Relaxed point defects in LiAl5Te2Sb4 (C2)

Each is one defect in a periodic cell, named by the atoms that it adds and removes. Nearby atoms may have rearranged, and its site needn't be the most stable one. Unless it was free, the lattice is the bulk crystal's, which may come from another functional.

Sb in place of one Li atom (Al20Li3Sb17Te8, charge -3, atomic moments summing to 0.4 μB), loosely relaxed in r2SCAN+rVV10:
48
Lattice="4.1943 -9.1846 5.5191 4.1943 9.1846 5.5191 -5.4619 0 11.036" pbc="T T T"
Sb 0.494 -1.374 2.067
Al 1.353 -0.169 4.267
Te -0.533 1.63 4.716
Al 4.185 2.988 5.531
Li 4.151 -8.751 5.649
Al 4.015 -3.572 5.578
Sb 3.148 -6.181 6.341
Sb 2.153 -1.743 6.317
Sb 2.206 4.612 6.314
Al 0.179 2.977 6.812
Al 0.01 -3.177 7.046
Sb -1.967 -1.519 7.557
Sb 4.963 1.474 7.568
Te 5.352 -4.511 7.874
Al 2.927 -0.118 8.303
Al 2.83 6.101 8.432
Sb 0.864 1.462 8.916
Te 0.706 -4.946 9.008
Al -1.19 -0.067 9.626
Al 5.775 3.037 9.694
Al 5.914 -2.85 9.841
Sb 3.411 -1.82 10.341
Te -3.161 1.514 10.412
Sb 3.631 4.487 10.415
Li 1.549 -9.066 11.019
Al 1.308 -3.292 10.985
Al 1.575 2.93 11.024
Te 5.624 0.678 11.212
Sb -0.631 -1.603 11.716
Sb -0.49 4.454 11.711
Al -2.94 -2.842 12.256
Al -2.493 2.953 12.526
Al 3.856 -0.461 12.637
Te 2.142 -4.822 13.061
Sb 2.023 1.381 13.179
Al 0.121 6.168 13.679
Li -0.095 -6.304 13.875
Al 0.019 -0.211 13.904
Te -2.07 -4.443 14.1
Sb -2.014 1.35 14.596
Sb 4.891 -1.676 14.696
Al 2.858 -3.235 15.188
Al 2.672 2.97 15.232
Sb 0.685 4.622 15.788
Sb 0.651 -1.882 15.888
Te 3.435 1.415 17.193
Al 1.451 -0.231 17.882
Sb 2.472 -1.328 20.068

Sb in place of one Li atom (Al20Li3Sb17Te8, charge -5, atomic moments summing to 0.2 μB), loosely relaxed in r2SCAN+rVV10:
48
Lattice="4.1943 -9.1846 5.5191 4.1943 9.1846 5.5191 -5.4619 0 11.036" pbc="T T T"
Sb 0.469 -1.365 2.111
Al 1.413 -0.179 4.277
Te -0.488 1.621 4.738
Al 4.126 3.019 5.573
Li 4.258 -8.665 5.721
Al 4.101 -3.653 5.689
Sb 3.248 -6.088 6.277
Sb 2.23 -1.771 6.295
Sb 2.194 4.742 6.323
Al 0.179 3.056 6.798
Al 0.107 -3.231 7.006
Sb -1.859 -1.553 7.497
Sb 4.947 1.431 7.593
Te 5.468 -4.302 8.087
Al 2.886 -0.151 8.318
Al 2.819 6.11 8.51
Sb 0.863 1.487 8.876
Te 0.661 -5.019 8.993
Al -1.176 -0.076 9.592
Al 5.813 2.896 9.749
Al 5.992 -2.402 10.033
Sb 3.204 -1.952 10.279
Te -3.087 1.555 10.411
Sb 3.644 4.412 10.42
Li 1.544 -9.067 11
Al 1.13 -3.342 10.993
Al 1.531 2.933 11.017
Te 5.797 0.209 11.138
Sb -0.731 -1.613 11.719
Sb -0.529 4.464 11.675
Al -3.031 -2.86 12.233
Al 3.783 -0.594 12.504
Al -2.58 3.063 12.578
Te 2.072 -4.829 13.065
Sb 2.042 1.339 13.116
Al 0.211 6.155 13.6
Al 0.006 -0.212 13.882
Li -0.241 -6.312 13.963
Te -2.174 -4.405 14.114
Sb -1.999 1.4 14.593
Sb 4.842 -1.655 14.653
Al 2.825 -3.209 15.149
Al 2.62 2.938 15.183
Sb 0.644 4.603 15.745
Sb 0.629 -1.879 15.887
Te 3.424 1.444 17.176
Al 1.481 -0.239 17.888
Sb 2.708 -1.248 20

Li in place of one Te atom (Al20Li5Sb16Te7, charge +1), relaxed in r2SCAN+rVV10:
48
Lattice="4.1943 -9.1846 5.5191 4.1943 9.1846 5.5191 -5.4619 0 11.036" pbc="T T T"
Sb 0.639 -1.351 2.202
Al 1.247 0.183 4.4
Li -2.171 0.256 5.358
Sb 2.195 4.497 6.127
Sb 2.156 -1.572 6.262
Al 0.359 2.494 6.382
Al 0.046 -3.09 6.919
Te 4.98 -4.697 7.531
Sb -1.943 -1.473 7.53
Sb 4.974 1.473 7.552
Al 2.873 6.105 8.237
Al 2.918 -0.072 8.312
Li 2.967 -6.35 8.387
Sb 0.818 1.452 8.872
Te 0.818 -4.729 8.988
Al 5.823 -3.084 9.569
Al -1.207 -0.104 9.679
Al 5.566 2.971 9.696
Sb 3.644 -1.658 10.294
Sb 3.562 4.568 10.334
Te -3.198 1.511 10.357
Al 1.51 3.005 10.945
Al 1.545 -3.133 11.03
Li -5.376 0.068 11.024
Te 6.27 1.477 11.732
Sb -0.497 4.6 11.662
Sb -0.557 -1.646 11.785
Al 4.244 -0.107 12.392
Al -2.496 3.006 12.386
Al -2.78 -2.942 12.587
Te 2.388 -4.906 12.839
Sb 2.173 1.485 13.055
Li 0.181 -6.236 13.751
Al 0.104 -0.047 13.796
Al 0.247 6.099 13.83
Te -1.956 -4.688 14.528
Sb 5.036 -1.534 14.475
Sb -1.991 1.487 14.535
Al 3.034 -3.233 14.907
Al 2.836 2.986 15.173
Sb 0.904 -1.69 15.737
Sb 0.895 4.632 15.963
Al -1.232 -3.068 16.531
Al -1.16 3.045 16.523
Li 3.982 -1.436 17.094
Te 3.634 1.426 17.151
Al 1.523 -0.119 17.89
Sb 2.391 -1.509 19.974

Li in place of one Te atom (Al20Li5Sb16Te7, charge +3), relaxed in r2SCAN+rVV10:
48
Lattice="4.1943 -9.1846 5.5191 4.1943 9.1846 5.5191 -5.4619 0 11.036" pbc="T T T"
Sb 0.601 -1.492 1.954
Al 1.899 -0.503 3.951
Li -1.425 -0.687 5.057
Sb 2.207 4.592 6.037
Sb 2.142 -1.667 6.307
Al -0.002 -3.156 7.002
Al 0.302 3.362 7.291
Te 4.991 -4.713 7.551
Sb -1.943 -1.503 7.611
Sb 4.959 1.5 7.582
Li 2.845 -6.222 8.199
Al 2.898 -0.004 8.245
Al 2.83 6.057 8.235
Sb 0.792 1.446 8.996
Te 0.772 -4.753 9.052
Al 5.758 -2.978 9.495
Al -1.294 -0.071 9.721
Al 5.531 3.011 9.696
Sb 3.575 -1.61 10.242
Te -3.237 1.559 10.356
Sb 3.529 4.585 10.361
Al 1.484 -3.045 10.985
Al 1.499 3.034 11.046
Te 6.252 1.483 11.684
Sb -0.513 4.635 11.689
Sb -0.609 -1.626 11.779
Al 4.238 -0.081 12.331
Al -2.501 3.027 12.361
Al -2.76 -3.075 12.476
Te 2.14 -4.685 13.031
Sb 2.204 1.474 13.065
Li 0.046 -6.314 13.758
Al 0.155 -0.053 13.77
Al 0.186 6.118 13.841
Sb 4.994 -1.548 14.386
Te -1.985 -4.688 14.52
Sb -1.927 1.491 14.474
Al 2.944 -3.082 15.065
Al 2.797 2.936 15.204
Sb 0.833 -1.602 15.817
Sb 0.814 4.548 15.902
Li -1.213 -9.019 16.477
Al -1.21 -3.127 16.553
Al -1.216 2.97 16.558
Li 4.207 -1.258 17.053
Te 3.625 1.411 17.142
Al 1.536 -0.048 17.908
Sb 2.367 -1.462 19.981

Li in place of one Te atom (Al20Li5Sb16Te7, charge -1), relaxed in r2SCAN+rVV10:
48
Lattice="4.1943 -9.1846 5.5191 4.1943 9.1846 5.5191 -5.4619 0 11.036" pbc="T T T"
Sb 0.733 -1.468 1.999
Al 1.612 -0.156 4.125
Te -0.405 1.639 4.666
Li -2.475 -0.011 5.562
Sb 2.309 -1.805 6.185
Sb 2.283 4.567 6.23
Al 0.258 2.993 6.857
Al 0.054 -3.028 6.967
Sb 4.984 1.382 7.566
Sb -1.942 -1.456 7.683
Li 3.677 -5.483 8.081
Al 2.9 -0.185 8.208
Al 2.94 6.154 8.28
Te 0.83 -4.746 8.994
Sb 0.814 1.406 8.959
Al 6.027 -3.632 9.247
Al 5.462 3.003 9.645
Al -1.333 0.019 9.803
Sb 3.766 -1.914 10.058
Sb 3.458 4.594 10.418
Te -3.223 1.771 10.559
Al 1.568 -3.087 11.01
Al 1.392 2.995 11.033
Te 6.277 1.559 11.705
Sb -0.651 4.639 11.718
Sb -0.553 -1.633 11.783
Al 4.332 -0.279 12.145
Al -2.743 -3.089 12.418
Al -3.043 3.702 12.705
Sb 2.243 1.354 12.985
Te 2.284 -4.683 13.056
Al 0.185 6.182 13.734
Li 0.118 -6.31 13.77
Al 0.091 -0.049 13.828
Te -2.053 -4.752 14.41
Sb 5.083 -1.45 14.407
Li 5.385 1.498 14.382
Sb -1.971 1.599 14.387
Al 3.028 -2.98 15.107
Al 2.759 2.951 15.129
Sb 0.759 -1.734 15.807
Sb 0.786 4.558 15.82
Li -1.162 -9.031 16.476
Al -1.212 2.92 16.564
Al -1.005 -3.681 16.749
Te 3.587 1.413 17.102
Al 1.57 -0.237 17.882
Sb 2.298 -1.577 20.034

Li in place of one Te atom (Al20Li5Sb16Te7, charge -3), relaxed in r2SCAN+rVV10:
48
Lattice="4.1943 -9.1846 5.5191 4.1943 9.1846 5.5191 -5.4619 0 11.036" pbc="T T T"
Sb 0.709 -1.456 2.026
Al 1.557 -0.124 4.16
Te -0.44 1.678 4.674
Li -2.494 0.002 5.572
Sb 2.219 4.651 6.047
Al 4.498 -3.637 6.223
Sb 2.279 -1.713 6.183
Al 0.278 3.055 6.844
Al 0.072 -3.036 6.901
Sb 4.987 1.411 7.54
Sb -1.968 -1.552 7.624
Li 4.077 -5.627 8.02
Al 2.872 -0.124 8.223
Al 2.908 6.116 8.2
Al 5.685 -3.561 8.915
Sb 0.818 1.45 8.939
Te 0.828 -4.718 8.984
Al 5.554 3.019 9.606
Al -1.272 -0.083 9.708
Sb 3.703 -1.75 10.168
Sb 3.516 4.569 10.348
Te -3.179 1.562 10.415
Al 1.556 -3.049 11.019
Al 1.468 2.993 11.031
Te 6.285 1.572 11.711
Sb -0.589 4.533 11.703
Sb -0.574 -1.657 11.795
Al 4.258 -0.17 12.227
Al -2.767 -3.104 12.494
Al -2.99 3.414 12.558
Te 2.292 -4.656 13.065
Sb 2.219 1.414 13.086
Al 0.115 6.143 13.723
Li 0.098 -6.243 13.809
Al 0.123 -0.147 13.902
Sb 5.085 -1.452 14.42
Sb -1.913 1.497 14.396
Li 5.391 1.569 14.396
Te -2.006 -4.651 14.535
Al 3.054 -3.008 15.166
Al 2.758 3.053 15.162
Sb 0.774 -1.814 15.895
Sb 0.754 4.597 15.857
Li -1.2 -9.118 16.434
Al -1.26 2.946 16.532
Te 3.603 1.482 17.117
Al 1.593 -0.203 17.862
Sb 2.211 -1.628 19.986

Li in place of one Te atom (Al20Li5Sb16Te7, charge -2, atomic moments summing to 0.4 μB), relaxed in r2SCAN+rVV10:
48
Lattice="4.1943 -9.1846 5.5191 4.1943 9.1846 5.5191 -5.4619 0 11.036" pbc="T T T"
Sb 0.711 -1.46 2.007
Al 1.549 -0.119 4.134
Te -0.428 1.689 4.653
Li -2.487 0.008 5.555
Al 4.36 -3.584 5.982
Sb 2.242 4.621 6.109
Sb 2.234 -1.695 6.184
Al 0.27 3.034 6.847
Al 0.04 -3.018 6.944
Sb 4.985 1.404 7.569
Sb -1.974 -1.481 7.659
Li 3.952 -5.601 7.94
Al 2.879 -0.141 8.234
Al 2.911 6.136 8.229
Te 0.817 -4.73 8.98
Al 5.837 -3.675 9.009
Sb 0.815 1.443 8.951
Al 5.522 3.019 9.636
Al -1.303 -0.017 9.761
Sb 3.739 -1.847 10.102
Sb 3.502 4.595 10.377
Te -3.207 1.668 10.522
Al 1.559 -3.069 11.004
Al 1.457 2.999 11.029
Te 6.291 1.552 11.701
Sb -0.579 4.579 11.716
Sb -0.563 -1.643 11.782
Al 4.291 -0.232 12.176
Al -2.754 -3.087 12.469
Al -2.876 3.446 12.715
Sb 2.246 1.392 13.038
Te 2.283 -4.67 13.059
Al 0.148 6.168 13.738
Li 0.108 -6.268 13.811
Al 0.148 -0.124 13.862
Sb 5.071 -1.452 14.415
Sb -1.891 1.493 14.447
Li 5.39 1.56 14.37
Te -2.019 -4.675 14.504
Al 3.033 -3.006 15.147
Al 2.758 3.011 15.155
Sb 0.757 -1.787 15.858
Sb 0.769 4.587 15.851
Li -1.19 -9.111 16.428
Al -1.231 2.944 16.573
Te 3.589 1.453 17.123
Al 1.572 -0.218 17.864
Sb 2.21 -1.645 19.984

Li in place of one Sb atom (Al20Li5Sb15Te8, charge +2), relaxed in r2SCAN+rVV10:
48
Lattice="4.1943 -9.1846 5.5191 4.1943 9.1846 5.5191 -5.4619 0 11.036" pbc="T T T"
Li 0.133 -0.536 0.624
Al 1.659 -0.553 3.924
Te -0.356 1.169 4.718
Li -2.651 0.076 5.603
Sb 2.181 4.415 6.172
Sb 2.159 -1.807 6.267
Al 0.237 2.705 6.806
Al -0.034 -3.153 7.07
Te 4.975 -4.825 7.625
Sb -2.08 -1.605 7.609
Sb 4.931 1.312 7.619
Al 2.804 -0.162 8.281
Li 2.84 -6.381 8.357
Al 2.529 5.795 8.393
Sb 0.723 1.327 9.042
Te 0.722 -4.81 9.116
Al 5.673 -3.157 9.653
Al 5.49 2.898 9.718
Al -1.323 -0.282 9.75
Sb 3.501 -1.726 10.327
Sb 3.531 4.487 10.458
Te -3.401 1.232 10.565
Al 1.426 -3.202 11.126
Al 1.464 2.881 11.087
Te 6.324 1.352 11.707
Sb -0.548 4.46 11.76
Sb -0.651 -1.712 11.916
Al 4.244 -0.184 12.393
Al -2.539 2.861 12.465
Al -3.002 -2.761 12.861
Te 2.347 -4.838 13.044
Sb 2.275 1.479 13.211
Al 0.226 -0.102 13.828
Li 0.276 -6.258 13.929
Al 0.136 6.001 13.882
Sb -1.882 1.328 14.543
Te -2.039 -4.735 14.568
Sb 5.067 -1.49 14.551
Al 3.095 -3.208 15.127
Al 2.722 3.011 15.418
Sb 0.891 -1.792 15.796
Sb 0.749 4.679 16.151
Al -1.187 -3.247 16.639
Al -1.182 2.898 16.616
Te 3.475 1.397 17.38
Al 1.512 -0.334 17.939
Sb 2.294 -1.652 20.134
Li 2.445 1.103 20.322

Li in place of one Sb atom (Al20Li5Sb15Te8, charge +4), relaxed in r2SCAN+rVV10:
48
Lattice="4.1943 -9.1846 5.5191 4.1943 9.1846 5.5191 -5.4619 0 11.036" pbc="T T T"
Sb 0.598 -1.533 2.06
Al 1.375 -0.206 4.201
Te -0.637 1.348 4.847
Al 4.166 -3.177 5.494
Sb 2.111 4.485 6.18
Sb 2.061 -1.789 6.309
Al 0.094 2.872 6.789
Al -0.181 -3.102 6.998
Te 4.902 -4.867 7.455
Sb -2.197 -1.523 7.458
Sb 4.95 1.421 7.55
Al 2.693 0.18 7.896
Li 2.809 -6.34 8.324
Al 2.899 5.992 8.316
Te 0.623 -4.824 8.962
Sb 0.679 1.43 8.981
Al 6.177 -3.545 9.312
Al -1.374 -0.202 9.554
Al 5.437 2.959 9.665
Te -3.25 1.495 10.25
Sb 3.467 4.506 10.419
Li -5.293 0.102 11.028
Al 1.383 3.014 10.987
Al 0.893 -3.51 11.184
Li 6.406 -1.499 11.634
Sb -0.768 -1.623 11.75
Te 6.222 1.42 11.66
Sb -0.639 4.554 11.693
Al -2.543 2.848 12.334
Al -2.89 -3.137 12.491
Al 4.232 0.245 12.839
Te 2.155 -4.806 13.028
Sb 1.969 1.484 13.071
Li -0.026 -6.327 13.717
Al 0.008 -0.14 13.807
Al 0.057 6.083 13.792
Sb 4.916 -1.725 14.306
Te -2.076 -4.756 14.519
Sb -2.053 1.366 14.494
Al 2.863 -3.168 15.083
Al 2.611 2.92 15.218
Sb 0.755 -1.722 15.767
Sb 0.684 4.56 15.891
Li 5.53 -0.059 16.352
Al -1.294 2.918 16.506
Te 3.444 1.392 17.144
Al 1.468 -0.201 17.819
Sb 2.205 -1.484 20.013

Li in place of one Sb atom (Al20Li5Sb15Te8, charge -2), loosely relaxed in r2SCAN+rVV10:
48
Lattice="4.1943 -9.1846 5.5191 4.1943 9.1846 5.5191 -5.4619 0 11.036" pbc="T T T"
Sb 0.67 -1.468 2.208
Al 1.514 -0.213 4.421
Te -0.51 1.443 4.899
Al 4.143 -3.141 5.502
Li 4.162 -9.145 5.559
Al 4.2 2.862 5.582
Sb 2.167 4.574 6.047
Sb 2.252 -1.688 6.669
Al -0.024 -3.122 6.88
Al 0.226 2.925 6.952
Te 4.969 -4.791 7.455
Sb -2.052 -1.544 7.495
Sb 4.749 1.234 7.665
Al 2.775 6.135 8.182
Li 2.826 -6.285 8.303
Te 0.622 -4.782 8.952
Sb 0.919 1.298 8.953
Al 5.553 -2.92 9.387
Al 5.45 2.97 9.538
Al 3.394 -1.316 9.56
Al -1.29 -0.061 9.58
Te -3.329 1.49 10.288
Sb 3.438 4.569 10.281
Al 1.469 -2.839 10.638
Al 1.383 2.975 10.934
Te 6.174 1.58 11.639
Sb -0.593 4.607 11.603
Sb -0.692 -1.647 11.689
Al 4.042 -0.015 11.825
Li 4.112 -2.904 11.863
Al -2.542 2.937 12.326
Al -2.845 -3.049 12.445
Te 2.204 -4.629 12.859
Sb 2.107 1.471 13.016
Li 0.113 -6.203 13.683
Al 0.069 -0.098 13.72
Al 0.109 6.113 13.74
Sb 4.858 -1.431 14.109
Te -2.037 -4.695 14.455
Sb -1.993 1.407 14.489
Al 2.928 -3.045 14.989
Al 2.681 2.947 15.162
Sb 0.773 -1.651 15.773
Sb 0.697 4.545 15.883
Li 5.632 -0.067 16.368
Te 3.5 1.441 17.136
Al 1.468 -0.095 17.911
Sb 2.297 -1.533 19.978

Li in place of one Sb atom (Al20Li5Sb15Te8, charge -4), loosely relaxed in r2SCAN+rVV10:
48
Lattice="4.1943 -9.1846 5.5191 4.1943 9.1846 5.5191 -5.4619 0 11.036" pbc="T T T"
Sb 0.626 -1.563 2.074
Al 1.418 -0.198 4.204
Te -0.541 1.479 4.873
Al 4.144 -3.151 5.521
Al 4.173 2.924 5.533
Sb 2.17 4.565 6.066
Sb 2.116 -1.634 6.369
Al -0.059 -3.155 6.994
Al 0.275 2.901 6.972
Te 4.884 -4.717 7.52
Sb -2.114 -1.563 7.582
Sb 4.836 1.337 7.574
Li 2.725 -6.287 8.218
Al 2.783 6.036 8.252
Al 3.061 -0.466 8.758
Te 0.672 -4.694 9.043
Sb 0.873 1.273 8.988
Al 5.464 2.918 9.634
Al 4.964 -2.417 9.694
Al -1.255 -0.226 9.729
Te -3.284 1.412 10.364
Sb 3.462 4.522 10.368
Al 2.43 -2.305 10.492
Li 8.326 0.001 10.994
Al 1.427 2.896 11.029
Te 6.091 1.395 11.646
Sb -0.451 -1.835 11.706
Al 4.001 -0.47 11.718
Sb -0.582 4.535 11.714
Li 4.249 -3.133 12.281
Al -2.746 -3.033 12.414
Al -2.644 2.981 12.378
Sb 2.192 1.301 13.01
Te 2.303 -4.791 13.07
Al 0.039 -0.141 13.679
Li 0.133 -6.284 13.755
Al 0.004 6.107 13.831
Sb 4.921 -1.49 14.29
Te -2.041 -4.731 14.489
Sb -2.008 1.408 14.477
Al 2.987 -3.143 15.094
Al 2.769 2.943 15.055
Sb 0.783 -1.682 15.762
Sb 0.747 4.503 15.878
Li 5.649 -0.04 16.471
Te 3.466 1.457 17.142
Al 1.488 -0.171 17.905
Sb 2.091 -1.61 20.013

Li in place of one Sb atom (Al20Li5Sb15Te8, charge +1, atomic moments summing to 0.4 μB), relaxed in r2SCAN+rVV10:
48
Lattice="4.1943 -9.1846 5.5191 4.1943 9.1846 5.5191 -5.4619 0 11.036" pbc="T T T"
Al 1.696 -0.467 3.996
Te -0.356 1.189 4.77
Li -2.673 0.009 5.54
Sb 2.187 4.408 6.213
Li 4.28 8.611 6.164
Sb 2.186 -1.791 6.304
Al 0.232 2.737 6.84
Al -0.032 -3.17 7.036
Te 4.976 -4.831 7.61
Sb -2.077 -1.609 7.609
Sb 4.93 1.329 7.624
Al 3.177 6.001 8.141
Al 2.815 -0.155 8.325
Li 2.844 -6.377 8.386
Te 0.7 -4.808 9.116
Sb 0.711 1.32 9.063
Al 5.653 -3.196 9.688
Al -1.343 -0.299 9.776
Al 5.472 2.898 9.763
Sb 3.466 -1.74 10.366
Sb 3.514 4.519 10.397
Te -3.427 1.245 10.551
Al 1.491 2.886 11.083
Al 1.322 -3.174 11.151
Te 6.331 1.346 11.727
Sb -0.533 4.462 11.744
Sb -0.848 -1.767 11.967
Al 4.288 -0.23 12.444
Al -2.531 2.863 12.447
Al -3.433 -2.762 12.997
Te 2.323 -4.818 13.051
Sb 2.281 1.432 13.195
Al 0.208 -0.15 13.792
Li 0.21 -6.218 13.91
Al 0.134 5.986 13.888
Sb 5.294 -1.606 14.459
Sb -1.841 1.352 14.534
Te -2.115 -4.688 14.56
Al 3.218 -3.188 15.086
Al 2.688 2.987 15.398
Sb 0.949 -1.807 15.771
Sb 0.743 4.668 16.154
Al -1.165 -3.232 16.622
Al -1.197 2.911 16.592
Te 3.478 1.385 17.366
Al 1.497 -0.333 17.93
Sb 2.265 -1.672 20.123
Li 2.389 1.082 20.34

Li in place of one Sb atom (Al20Li5Sb15Te8, charge -1, atomic moments summing to 0.4 μB), relaxed in r2SCAN+rVV10:
48
Lattice="4.1943 -9.1846 5.5191 4.1943 9.1846 5.5191 -5.4619 0 11.036" pbc="T T T"
Sb 0.683 -1.468 2.218
Al 1.522 -0.199 4.418
Te -0.507 1.432 4.904
Al 4.15 -3.14 5.512
Li 4.205 -9.132 5.569
Al 4.213 2.875 5.56
Sb 2.174 4.6 6.047
Sb 2.24 -1.692 6.668
Al -0.05 -3.117 6.907
Al 0.271 2.901 6.936
Te 4.963 -4.763 7.492
Sb -2.074 -1.529 7.501
Sb 4.73 1.26 7.65
Al 2.783 6.148 8.193
Li 2.83 -6.303 8.301
Te 0.624 -4.797 8.941
Sb 0.931 1.264 8.988
Al 5.589 -2.897 9.395
Al 3.293 -1.28 9.515
Al 5.446 2.984 9.531
Al -1.293 -0.097 9.604
Te -3.294 1.514 10.29
Sb 3.441 4.582 10.288
Al 1.445 -2.878 10.651
Al 1.402 2.974 10.942
Te 6.182 1.567 11.613
Sb -0.594 4.608 11.596
Sb -0.698 -1.678 11.704
Al 4.078 -0.017 11.848
Li 4.1 -2.898 11.854
Al -2.537 2.947 12.338
Al -2.851 -3.07 12.455
Te 2.235 -4.666 12.862
Sb 2.096 1.45 13.001
Li 0.105 -6.212 13.681
Al 0.061 -0.117 13.715
Al 0.09 6.107 13.732
Sb 4.85 -1.434 14.106
Te -2.035 -4.7 14.474
Sb -1.983 1.415 14.485
Al 2.921 -3.057 14.976
Al 2.683 2.934 15.146
Sb 0.771 -1.655 15.771
Sb 0.699 4.552 15.866
Li 5.621 -0.058 16.366
Te 3.488 1.445 17.127
Al 1.451 -0.077 17.882
Sb 2.29 -1.483 19.972

Li in place of one Sb atom (Al20Li5Sb15Te8, charge -3, atomic moments summing to 0.3 μB), loosely relaxed in r2SCAN+rVV10:
48
Lattice="4.1943 -9.1846 5.5191 4.1943 9.1846 5.5191 -5.4619 0 11.036" pbc="T T T"
Sb 0.603 -1.56 2.025
Al 1.347 -0.191 4.153
Te -0.599 1.48 4.845
Al 4.124 -3.161 5.502
Sb 2.168 4.462 6.142
Sb 2.025 -1.7 6.256
Al -0.104 -3.214 7.025
Al 0.124 2.911 6.95
Te 4.878 -4.797 7.491
Sb 4.839 1.354 7.546
Sb -2.107 -1.571 7.573
Li 2.641 -6.254 8.25
Al 2.795 6.055 8.27
Al 2.808 -0.23 8.373
Sb 0.709 1.329 8.981
Te 0.634 -4.676 9.093
Al 5.45 -3.047 9.61
Al 5.432 2.901 9.649
Al -1.312 -0.292 9.772
Al 3.295 -1.793 10.245
Te -3.322 1.396 10.339
Sb 3.436 4.497 10.364
Li 8.299 -0.003 10.983
Al 1.412 2.883 11.02
Sb -0.424 -1.868 11.715
Te 6.115 1.41 11.675
Sb -0.605 4.494 11.711
Al 4.051 -0.284 12.196
Li 4.276 -3.048 12.316
Al -2.737 -3.005 12.42
Al -2.627 2.905 12.36
Te 2.251 -4.69 12.986
Sb 2.098 1.371 13.096
Li 0.142 -6.257 13.75
Al -0.018 -0.169 13.68
Al 0.05 6.08 13.792
Te -2.073 -4.754 14.494
Sb 4.941 -1.538 14.481
Sb -2.044 1.386 14.49
Al 2.933 -3.192 15.104
Al 2.752 2.977 15.116
Sb 0.756 -1.702 15.76
Sb 0.738 4.54 15.887
Al -1.247 2.913 16.531
Li 5.629 0.015 16.567
Te 3.414 1.442 17.181
Al 1.448 -0.213 17.897
Sb 2.166 -1.63 19.995

Li in place of one Sb atom (Al20Li5Sb15Te8, charge -5, atomic moments summing to 0.2 μB), loosely relaxed in r2SCAN+rVV10:
48
Lattice="4.1943 -9.1846 5.5191 4.1943 9.1846 5.5191 -5.4619 0 11.036" pbc="T T T"
Sb 0.62 -1.572 2.079
Al 1.426 -0.195 4.198
Te -0.534 1.48 4.873
Al 4.16 -3.17 5.523
Al 4.167 2.934 5.545
Sb 2.151 4.567 6.057
Sb 2.122 -1.658 6.348
Al -0.05 -3.167 6.988
Al 0.278 2.901 6.991
Te 4.918 -4.712 7.524
Sb -2.102 -1.569 7.56
Sb 4.84 1.341 7.565
Li 2.733 -6.244 8.223
Al 2.776 6.011 8.244
Al 3.048 -0.502 8.701
Sb 0.893 1.273 8.986
Te 0.647 -4.688 9.058
Al 5.472 2.92 9.631
Al 4.943 -2.257 9.738
Al -1.213 -0.259 9.706
Te -3.251 1.371 10.375
Sb 3.462 4.506 10.364
Al 2.339 -2.193 10.511
Li 8.334 0.012 11.01
Al 1.43 2.89 11.034
Sb -0.437 -1.834 11.711
Al 4.049 -0.511 11.73
Te 6.114 1.429 11.656
Sb -0.576 4.522 11.726
Li 4.163 -3.137 12.239
Al -2.74 -3.024 12.413
Al -2.646 2.967 12.369
Sb 2.217 1.302 13.016
Te 2.281 -4.843 13.101
Al 0.06 -0.133 13.682
Li 0.117 -6.338 13.783
Al -0.002 6.13 13.826
Sb 4.912 -1.53 14.284
Te -2.039 -4.746 14.481
Sb -1.995 1.41 14.482
Al 2.738 2.954 15.048
Al 2.977 -3.174 15.096
Sb 0.787 -1.688 15.763
Sb 0.733 4.527 15.878
Li 5.642 -0.044 16.449
Te 3.459 1.459 17.122
Al 1.488 -0.175 17.908
Sb 2.104 -1.581 20.027

Al in place of one Te atom (Al21Li4Sb16Te7, charge +1), relaxed in r2SCAN+rVV10:
48
Lattice="4.1943 -9.1846 5.5191 4.1943 9.1846 5.5191 -5.4619 0 11.036" pbc="T T T"
Sb 0.675 -1.668 1.884
Al 1.167 -0.386 4.136
Al -1.062 0.298 5.411
Al 4.116 2.991 5.446
Sb 1.956 4.396 6.115
Sb 2.269 -1.705 6.234
Al -0.217 2.69 6.614
Al 0.146 -3.152 6.935
Sb -1.799 -1.423 7.531
Te 4.979 -4.773 7.555
Sb 4.905 1.533 7.55
Al 2.866 -0.042 8.244
Al 2.833 6.007 8.153
Li 2.929 -6.435 8.549
Sb 0.787 1.503 8.881
Te 0.791 -4.752 9.058
Al 5.796 -3.107 9.559
Al -1.194 -0.041 9.735
Al 5.543 3.005 9.69
Sb 3.647 -1.613 10.258
Te -3.221 1.525 10.349
Sb 3.541 4.587 10.34
Al 1.531 -3.039 11.021
Al 1.521 2.998 10.974
Te 6.266 1.549 11.746
Sb -0.496 4.602 11.664
Sb -0.599 -1.655 11.769
Al -2.727 -3.159 12.419
Al 4.287 -0.084 12.387
Al -2.498 2.963 12.417
Sb 2.147 1.412 13.035
Te 2.264 -4.563 13.087
Li 0.2 -6.189 13.773
Al 0.025 -0.059 13.81
Al 0.196 6.152 13.751
Te -1.949 -4.725 14.513
Sb 5.274 -1.339 14.543
Sb -2.159 1.352 14.533
Al 3.128 -2.968 15.079
Al 2.785 2.926 15.138
Sb 0.909 -1.606 15.798
Sb 0.788 4.529 15.804
Li -1.222 -9.081 16.534
Al -1.13 -3.166 16.542
Li 4.213 -1.112 17.098
Te 3.549 1.506 17.21
Al 1.47 -0.039 17.92
Sb 2.353 -1.479 19.97
